Relaxed structures: Fm-3m BaF2(110) on Pa-3 SrN2O6(110)

3 cells of BaF2(110) on 1 of SrN2O6(110), with [1-1-2] along [001]; the film is strained by +1.9% and +1.9% in the plane and −1.6% along its normal. The learned potential PET-MAD placed the film on the substrate, for up to three pairs of terminations. DFT then relaxed up to 6 Å on each side of the interface, with the rest of the substrate held and the rest of the film rigid, and the same atoms of each slab alone.

The strained slab of Fm-3m BaF2(110) alone (27 Ba and 54 F atoms), relaxed in r2SCAN+rVV10:
81
Lattice="7.684 0 0 0 10.8668 0 0 0 30.24" pbc="T T F"
F 6.286 0.682 6.592
F 3.491 2.656 6.59
F 1.162 4.303 6.589
F 6.05 6.274 6.595
F 3.726 7.926 6.59
F 0.93 9.897 6.593
Ba 1.05 1.663 6.673
Ba 3.61 5.284 6.672
Ba 6.172 8.909 6.672
Ba 4.887 1.665 8.596
Ba 7.449 5.285 8.595
Ba 2.327 8.906 8.595
F 2.342 0.756 8.685
F 7.443 2.575 8.686
F 4.902 4.375 8.686
F 2.32 6.196 8.685
F 7.461 7.999 8.688
F 4.883 9.82 8.685
F 6.184 0.751 10.82
F 3.599 2.578 10.818
F 1.062 4.372 10.821
F 6.159 6.199 10.82
F 3.624 7.992 10.821
F 1.038 9.824 10.82
Ba 1.045 1.662 10.852
Ba 3.608 5.283 10.852
Ba 6.168 8.906 10.852
F 2.345 0.746 12.979
Ba 4.89 1.663 12.98
F 7.436 2.581 12.98
F 4.906 4.369 12.979
Ba 7.451 5.285 12.98
F 2.314 6.203 12.98
F 7.468 7.991 12.979
Ba 2.329 8.908 12.98
F 4.875 9.825 12.98
F 6.187 0.746 15.121
Ba 1.048 1.663 15.122
F 3.594 2.581 15.121
F 1.064 4.369 15.121
Ba 3.609 5.285 15.122
F 6.156 6.203 15.121
F 3.626 7.991 15.121
Ba 6.17 8.908 15.122
F 1.033 9.825 15.121
F 2.345 0.746 17.263
Ba 4.89 1.663 17.263
F 7.436 2.581 17.263
F 4.906 4.369 17.263
Ba 7.451 5.285 17.263
F 2.314 6.203 17.263
F 7.468 7.991 17.263
Ba 2.329 8.908 17.263
F 4.875 9.825 17.263
F 6.187 0.749 19.425
Ba 1.048 1.663 19.392
F 3.602 2.575 19.426
F 1.064 4.371 19.425
Ba 3.609 5.285 19.392
F 6.163 6.197 19.426
F 3.626 7.993 19.425
Ba 6.171 8.907 19.392
F 1.04 9.82 19.426
F 2.339 0.754 21.556
Ba 4.89 1.662 21.645
F 7.447 2.573 21.558
F 4.9 4.376 21.556
Ba 7.451 5.284 21.645
F 2.324 6.195 21.558
F 7.461 7.998 21.556
Ba 2.328 8.906 21.645
F 4.885 9.818 21.558
Ba 1.05 1.66 23.57
F 3.496 2.651 23.648
Ba 3.612 5.282 23.57
F 6.057 6.274 23.648
Ba 6.173 8.904 23.57
F 0.935 9.896 23.648
F 6.287 0.679 23.651
F 1.164 4.301 23.651
F 3.726 7.923 23.651
